Relaxed crystal structures

AgBiP2Se6 (R-3), relaxed in r2SCAN+rVV10:
{"group": "R-3", "cell": {"a": 6.665, "c": 40.044}, "sites": [["Ag", "6c", 0, 0, 0.0932], ["Bi", "6c", 0, 0, 0.4125], ["P", "6c", 0, 0, 0.2223], ["P", "6c", 0, 0, 0.2789], ["Se", "18f", 0.0009, 0.3746, 0.6274], ["Se", "18f", 0.0113, 0.6475, 0.8716]]}

BiPS4 (Ibca), relaxed in r2SCAN+rVV10:
{"group": "Ibca", "cell": {"a": 11.058, "b": 10.6, "c": 19.535}, "sites": [["Bi", "8e", 0, 0.25, 0.1059], ["Bi", "8e", 0, 0.25, 0.3624], ["P", "8c", 0.0366, 0, 0.25], ["P", "8d", 0.25, 0.2814, 0], ["S", "16f", 0.0707, 0.0046, 0.6646], ["S", "16f", 0.0958, 0.1108, 0.4964], ["S", "16f", 0.1409, 0.1584, 0.2578], ["S", "16f", 0.2404, 0.1738, 0.0864]]}

TlBiP2Se6 (P21/c), relaxed in r2SCAN+rVV10:
{"group": "P2_1/c", "cell": {"a": 12.358, "b": 7.57, "c": 23.008, "beta": 97.49}, "sites": [["Tl", "4e", 0.0833, 0.0929, 0.175], ["Tl", "4e", 0.1602, 0.5818, 0.0774], ["Bi", "4e", 0.2982, 0.1467, 0.9205], ["Bi", "4e", 0.4389, 0.6432, 0.8269], ["P", "4e", 0.0986, 0.0964, 0.3468], ["P", "4e", 0.164, 0.6239, 0.9076], ["P", "4e", 0.3584, 0.0971, 0.0959], ["P", "4e", 0.418, 0.6267, 0.6562], ["Se", "4e", 0.0321, 0.7295, 0.9496], ["Se", "4e", 0.0399, 0.5078, 0.2108], ["Se", "4e", 0.0666, 0.1935, 0.909], ["Se", "4e", 0.226, 0.5052, 0.534], ["Se", "4e", 0.2244, 0.6847, 0.3463], ["Se", "4e", 0.2444, 0.188, 0.3074], ["Se", "4e", 0.2856, 0.7175, 0.7017], ["Se", "4e", 0.2989, 0.5035, 0.9681], ["Se", "4e", 0.3184, 0.1989, 0.6568], ["Se", "4e", 0.4501, 0.003, 0.7813], ["Se", "4e", 0.4795, 0.6789, 0.0974], ["Se", "4e", 0.4957, 0.6909, 0.4414]]}

TlBiP2Se6 (P21/c), relaxed in r2SCAN+rVV10:
{"group": "P2_1/c", "cell": {"a": 12.395, "b": 7.503, "c": 11.946, "beta": 105.67}, "sites": [["Tl", "4e", 0.3784, 0.6023, 0.1056], ["Bi", "4e", 0.132, 0.3807, 0.4064], ["P", "4e", 0.2966, 0.1278, 0.2256], ["P", "4e", 0.1828, 0.9019, 0.243], ["Se", "4e", 0.1037, 0.8077, 0.0623], ["Se", "4e", 0.4245, 0.0299, 0.1521], ["Se", "4e", 0.1769, 0.318, 0.1168], ["Se", "4e", 0.3547, 0.2393, 0.4027], ["Se", "4e", 0.2848, 0.6921, 0.343], ["Se", "4e", 0.0536, 1.0178, 0.3182]]}

TlBiP2Se6 (P21/c), relaxed in r2SCAN+rVV10:
{"group": "P2_1/c", "cell": {"a": 12.584, "b": 7.513, "c": 12.343, "beta": 113.64}, "sites": [["Tl", "4e", 0.0769, 0.0767, 0.3467], ["Bi", "4e", 0.3793, 0.6443, 0.6582], ["P", "4e", 0.2617, 0.1296, 0.6835], ["P", "4e", 0.2624, 0.5932, 0.306], ["Se", "4e", 0.0879, 0.2337, 0.6002], ["Se", "4e", 0.1628, 0.6953, 0.684], ["Se", "4e", 0.1911, 0.0075, 0.9275], ["Se", "4e", 0.3294, 0.0063, 0.5605], ["Se", "4e", 0.3862, 0.1812, 0.3069], ["Se", "4e", 0.444, 0.6886, 0.3866]]}

Ba6BiP3 (P21/m), relaxed in r2SCAN+rVV10:
{"group": "P2_1/m", "cell": {"a": 12.933, "b": 4.862, "c": 13.396, "beta": 107.54}, "sites": [["Ba", "2e", 0.0304, 0.25, 0.3985], ["Ba", "2e", 0.1053, 0.25, 0.9461], ["Ba", "2e", 0.377, 0.25, 0.5454], ["Ba", "2e", 0.5799, 0.25, 0.9125], ["Ba", "2e", 0.7031, 0.25, 0.2414], ["Ba", "2e", 0.7829, 0.25, 0.7282], ["Bi", "2e", 0.4377, 0.25, 0.2985], ["P", "2e", 0.0415, 0.25, 0.1688], ["P", "2e", 0.3374, 0.25, 0.911], ["P", "2e", 0.8169, 0.25, 0.4945]]}

Ba6BiP3 (Pmn21), relaxed in r2SCAN+rVV10:
{"group": "Pmn2_1", "cell": {"a": 11.6, "b": 8.652, "c": 8.102}, "sites": [["Bi", "2a", 0, 0.8188, 0.985], ["P", "2a", 0, 0.3309, 0.5396], ["P", "4b", 0.2528, 0.7553, 0.5092], ["Ba", "2a", 0, 0.1932, 0.1634], ["Ba", "2a", 0, 0.6744, 0.3915], ["Ba", "4b", 0.1834, 0.0748, 0.6789], ["Ba", "4b", 0.1784, 0.54, 0.8003]]}
